Relaxed point defects in Tl2Cd3Br8 (R-3m)

Each is one defect in a periodic cell, named by the atoms that it adds and removes. Nearby atoms may have rearranged, and its site needn't be the most stable one. Unless it was free, the lattice is the bulk crystal's, which may come from another functional.

In in place of one Cd atom (Br32Cd11InTl8, charge +1), loosely relaxed in r2SCAN+rVV10:
52
Lattice="-8.0554 -4.6508 7.6953 0 9.3015 7.6953 -8.0554 4.6508 -7.6953" pbc="T T T"
Br -8.053 4.659 -5.472
Cd -10.026 5.777 -3.854
Cd -8.057 2.33 -3.848
Br -10.046 3.512 -2.308
Br -6.102 3.524 -2.306
Br -8.067 6.939 -2.324
Tl -4.033 2.312 -0.151
Tl -12.077 2.298 0.014
Tl -8.079 4.668 -0.006
Tl -8.031 9.3 -0.001
Br -8.057 -0.004 2.224
Br -12.08 6.973 2.221
Br -12.081 0.032 2.328
Br -4.024 0.112 2.312
Br -14.056 3.466 2.311
Br -10.098 3.465 2.31
Br -2.134 3.519 2.345
Br -4.032 6.859 2.271
Br -8.038 7.032 2.312
Br -10.009 10.436 2.305
Br -6.068 10.45 2.303
Br -5.931 3.51 2.351
Cd -6.082 1.109 3.843
Cd -14.08 1.177 3.843
Cd -10.079 1.174 3.844
In -4.037 4.649 3.845
Cd -12.078 4.653 3.844
Cd -14.081 8.123 3.848
Cd -10.082 8.128 3.85
Cd -6.08 8.184 3.844
Br -5.935 5.783 5.344
Br -2.129 5.777 5.34
Br -6.063 -1.155 5.384
Br -10.009 -1.133 5.393
Br -8.034 2.273 5.379
Br -4.029 2.438 5.409
Br -14.059 5.833 5.383
Br -10.098 5.836 5.378
Br -4.028 9.188 5.376
Br -12.084 9.273 5.364
Br -12.079 2.331 5.466
Br -8.055 9.302 5.465
Tl -8.024 0.001 7.691
Tl -8.085 4.637 7.694
Tl -12.079 7.003 7.677
Tl -4.03 6.984 7.837
Br -8.07 2.369 10.008
Br -10.047 5.787 10.002
Br -6.108 5.775 9.993
Cd -10.031 3.52 11.541
Cd -8.059 6.971 11.542
Br -8.055 4.641 13.159
